Computed properties of Sc3RuCoAlGa3 (P-6)

Sc3RuCoAlGa3 was modelled from Sc3RuCoGa4 (P-6; itself a constructed crystal) by replacing 25% of the Ga by Al in an ordered pattern.

How was it computed?
r2SCAN: meta-GGA DFT (VASP), gave the structure
PBEsol: plane-wave DFT (VASP), relaxed for itself
MACE-MPA-0: machine-learned potential, relaxed for itself

Computing times, on virtual CPUs of a shared AMD EPYC server
Method | k-points | One run
r2SCAN (VASP) | 5×5×9 | 3 min on 2 CPUs
PBEsol (VASP) | 5×5×9 | 1.7 min on 1 CPU
r2SCAN+rVV10 (VASP) | 5×5×9 | 4.6 min on 2 CPUs
MACE-MPA-0 | n/a | under 1 s on 1 CPU
One run is the wall time to compute the 9-atom cell from scratch, at fixed geometry with those k-points, plus any analysis of its bands, orbitals and charges, which differs between methods.

The properties listed below are for a state with no moment on Co. The density of states is a broadened average over interpolated bands, and can be 20% or more from the value at the Fermi level itself.

What does the calculation predict?
Property | Method and value
Formation energy (eV/atom) | r2SCAN gives −0.576, PBEsol gives −0.581, MACE-MPA-0 gives −0.582
Volume per atom (Å³) | r2SCAN gives 16.47, PBEsol gives 16.13, MACE-MPA-0 gives 16.60
Bulk modulus (GPa) | MACE-MPA-0 gives 106
Density of states within 0.4 eV of E_F (states/eV per atom) | r2SCAN gives 0.54, PBEsol gives 0.58

It has no band gap in r2SCAN.

What is known of its stability?
At 0 K, MACE-MPA-0 finds no imaginary vibration in a supercell of 36 atoms. Its r2SCAN energy of mixing from Sc3RuCoGa4 and Sc3RuCoAl4 in the P-6 structure is +34 meV/atom.

Where are the atoms?
The crystal is hexagonal (P-6). Its primitive cell in JSON:
{"lattice_angstrom": [[-3.6436, 6.3109, 0.0], [-3.6436, -6.3109, 0.0], [0.0, 0.0, 3.2238]], "species": ["Sc", "Sc", "Sc", "Co", "Al", "Ga", "Ga", "Ga", "Ru"], "fractional": [[0.9639, 0.6999, 0.0], [0.3001, 0.264, 0.0], [0.736, 0.0361, 0.0], [0.0, 0.0, 0.5], [0.6667, 0.3333, 0.5], [0.3373, 0.9486, 0.5], [0.0514, 0.3886, 0.5], [0.6114, 0.6627, 0.5], [0.3333, 0.6667, 0.0]]}